Relaxed crystal structures

VO2 (Fd-3m), relaxed in HSE06:
{"group": "Fd-3m", "origin": 2, "cell": {"a": 8.13}, "sites": [["V", "8a", 0.125, 0.125, 0.125], ["O", "16c", 0, 0, 0]]}

CaVO3 (P4mm), relaxed in HSE06:
{"group": "P4mm", "cell": {"a": 3.689, "c": 4.504}, "sites": [["Ca", "1a", 0, 0, 0], ["V", "1b", 0.5, 0.5, 0.574], ["O", "1b", 0.5, 0.5, 0.2034], ["O", "2c", 0.5, 0, 0.696]]}

Cu2Mg4V2O11 (C2/m), relaxed in HSE06:
{"group": "C2/m", "cell": {"a": 9.923, "b": 6.658, "c": 6.92, "beta": 82.75}, "sites": [["Cu", "4i", 0.8214, 0, 0.1345], ["Mg", "8j", 0.1004, 0.2296, 0.2077], ["V", "4i", 0.3309, 0, 0.4106], ["O", "2a", 0, 0, 0], ["O", "4e", 0.25, 0.25, 0], ["O", "8j", 0.9116, 0.2954, 0.3213], ["O", "4i", 0.1681, 0, 0.354], ["O", "4i", 0.665, 0, 0.3303]]}

Cu2Mg5V2O12 (C2/m), relaxed in HSE06:
{"group": "C2/m", "cell": {"a": 10.462, "b": 5.778, "c": 7.16, "beta": 94.02}, "sites": [["Cu", "4i", 0.8248, 0, 0.148], ["Mg", "8j", 0.0913, 0.2588, 0.1458], ["Mg", "2c", 0, 0, 0.5], ["V", "4i", 0.3328, 0, 0.397], ["O", "2a", 0, 0, 0], ["O", "2b", 0, 0.5, 0], ["O", "4e", 0.25, 0.25, 0], ["O", "8j", 0.9087, 0.2491, 0.3325], ["O", "4i", 0.1687, 0, 0.3354], ["O", "4i", 0.6525, 0, 0.368]]}

CuMg4V2O10 (C2/m), relaxed in HSE06:
{"group": "C2/m", "cell": {"a": 10.162, "b": 5.855, "c": 12.323, "beta": 77.3}, "sites": [["Cu", "4i", 0.7947, 0, 0.0876], ["Mg", "8j", 0.0594, 0.2596, 0.088], ["Mg", "4i", 0.9071, 0, 0.3006], ["Mg", "4f", 0.25, 0.25, 0.5], ["V", "4i", 0.255, 0, 0.2411], ["V", "4i", 0.5483, 0, 0.3541], ["O", "2a", 0, 0, 0], ["O", "2b", 0, 0.5, 0], ["O", "4e", 0.25, 0.25, 0], ["O", "8j", 0.8441, 0.2508, 0.201], ["O", "4i", 0.1005, 0, 0.202], ["O", "4i", 0.5857, 0, 0.2142], ["O", "8j", 0.9525, 0.2687, 0.3972], ["O", "4i", 0.7047, 0, 0.4022], ["O", "4i", 0.2186, 0, 0.3808]]}

CuMg4V2O10 (C2), relaxed in HSE06:
{"group": "C2", "cell": {"a": 10.08, "b": 5.951, "c": 12.211, "beta": 98.3}, "sites": [["Cu", "4c", 0.8596, 0.2343, 0.0843], ["Mg", "4c", 0.8555, 0.7459, 0.084], ["Mg", "4c", 0.5973, -0.0061, 0.1003], ["Mg", "4c", 0.8219, 0.0076, 0.303], ["Mg", "4c", 0.248, 0.2544, 0.4994], ["V", "4c", 0.1368, 0, 0.2419], ["V", "4c", 0.4845, 0.0102, 0.3561], ["O", "2a", 0, 0.2609, 0], ["O", "2a", 0, 0.7137, 0], ["O", "4c", 0.7359, 0.9724, 0.0018], ["O", "4c", 0.7111, 0.2566, 0.2019], ["O", "4c", 0.71, 0.7437, 0.2032], ["O", "4c", 0.9632, 0.0052, 0.1984], ["O", "4c", 0.4664, 0.0191, 0.2186], ["O", "4c", 0.9067, 0.2783, 0.3962], ["O", "4c", 0.9052, 0.7376, 0.3986], ["O", "4c", 0.6635, 0.0063, 0.4038], ["O", "4c", 0.1607, 0.0015, 0.3806]]}

CuMg4V2O10 (C2), relaxed in r2SCANh:
{"group": "C2", "cell": {"a": 10.048, "b": 5.929, "c": 12.156, "beta": 98.28}, "sites": [["Cu", "4c", 0.8593, 0.2356, 0.0853], ["Mg", "4c", 0.8558, 0.7471, 0.0848], ["Mg", "4c", 0.5976, -0.0055, 0.1006], ["Mg", "4c", 0.8215, 0.0071, 0.3031], ["Mg", "4c", 0.2479, 0.2542, 0.4995], ["V", "4c", 0.1368, 0.0003, 0.2416], ["V", "4c", 0.4841, 0.0098, 0.3559], ["O", "2a", 0, 0.26, 0], ["O", "2a", 0, 0.7145, 0], ["O", "4c", 0.7364, 0.9737, 0.001], ["O", "4c", 0.7117, 0.2551, 0.2013], ["O", "4c", 0.7104, 0.7465, 0.2029], ["O", "4c", 0.9626, 0.0053, 0.1979], ["O", "4c", 0.4649, 0.0182, 0.2171], ["O", "4c", 0.9061, 0.2763, 0.3967], ["O", "4c", 0.9048, 0.7388, 0.3991], ["O", "4c", 0.6634, 0.006, 0.4032], ["O", "4c", 0.1607, 0.0015, 0.3816]]}

CuMg4V2O10 (P1), relaxed in HSE06:
{"group": "P1", "cell": {"a": 5.806, "b": 5.846, "c": 12.324, "alpha": 90.03, "beta": 96.04, "gamma": 117.14}, "sites": [["Cu", "1a", 0.8447, -0.0221, 0.0181], ["Cu", "1a", 0.3145, 0.4162, 0.8974], ["Mg", "1a", 0.6461, 0.5126, 0.0961], ["Mg", "1a", 0.2977, 0.9042, 0.9266], ["Mg", "1a", 0.192, 0.6073, 0.1107], ["Mg", "1a", 0.811, 0.4077, 0.8978], ["Mg", "1a", 0.6045, 0.8361, 0.3019], ["Mg", "1a", 0.4011, 0.1708, 0.6971], ["Mg", "1a", 0.4953, 0.501, 0.4992], ["Mg", "1a", -0.0032, 0.0051, 0.4998], ["V", "1a", 0.247, 0.1404, 0.2601], ["V", "1a", 0.7463, 0.8551, 0.747], ["V", "1a", 0.948, 0.4914, 0.355], ["V", "1a", 0.0539, 0.5169, 0.6513], ["O", "1a", 0.048, 0.312, -0.0076], ["O", "1a", -0.0248, 0.7291, 0.0056], ["O", "1a", 0.4965, 0.7462, 0.0201], ["O", "1a", 0.5007, 0.2577, 0.9743], ["O", "1a", 0.378, 0.9582, 0.2142], ["O", "1a", 0.5935, 0.5417, 0.7917], ["O", "1a", 0.3974, 0.4534, 0.2097], ["O", "1a", 0.6061, 0.034, 0.7961], ["O", "1a", 0.9291, 0.984, 0.2167], ["O", "1a", 0.0696, 0.001, 0.7902], ["O", "1a", 0.9044, 0.4804, 0.2179], ["O", "1a", 0.103, 0.5402, 0.7918], ["O", "1a", 0.8174, 0.188, 0.3983], ["O", "1a", 0.2049, 0.3362, 0.6011], ["O", "1a", 0.7926, 0.6696, 0.4064], ["O", "1a", 0.1809, 0.816, 0.6066], ["O", "1a", 0.2694, 0.6337, 0.3975], ["O", "1a", 0.7328, 0.3721, 0.6105], ["O", "1a", 0.29, 0.1659, 0.3994], ["O", "1a", 0.7073, 0.8391, 0.61]]}

CuMg4V2O10 (C2/m), relaxed in HSE06:
{"group": "C2/m", "cell": {"a": 10.112, "b": 5.986, "c": 24.638, "beta": 99.26}, "sites": [["Cu", "2a", 0, 0, 0], ["Cu", "4e", 0.25, 0.25, 0], ["Cu", "2c", 0, 0, 0.5], ["Mg", "4i", 0.5326, 0, 0.0708], ["Mg", "4i", 0.2052, 0, 0.0932], ["Mg", "4i", 0.4184, 0, 0.1991], ["Mg", "8j", 0.6639, 0.2449, 0.1991], ["Mg", "4i", 0.6324, 0, 0.3067], ["Mg", "8j", 0.0524, 0.2536, 0.4074], ["V", "4i", 0.8895, 0, 0.1348], ["V", "4i", 0.9483, 0, 0.2773], ["V", "4i", 0.2979, 0, 0.3234], ["V", "4i", 0.3258, 0, 0.474], ["O", "4i", 0.336, 0, 0.0408], ["O", "8j", 0.6114, 0.2714, 0.0438], ["O", "4i", 0.5669, 0, 0.1581], ["O", "4i", 0.0651, 0, 0.1544], ["O", "8j", 0.8158, 0.249, 0.1542], ["O", "4i", 0.8643, 0, 0.0698], ["O", "4i", 0.7756, 0, 0.2541], ["O", "8j", 1.0175, 0.2411, 0.2542], ["O", "4i", 0.974, 0, 0.345], ["O", "4i", 0.4743, 0, 0.3508], ["O", "8j", 0.2229, 0.2226, 0.3444], ["O", "4i", 0.2711, 0, 0.2509], ["O", "4i", 0.1518, 0, 0.4465], ["O", "8j", 0.3975, 0.224, 0.4508], ["O", "4i", 0.3542, 0, 0.5451]]}
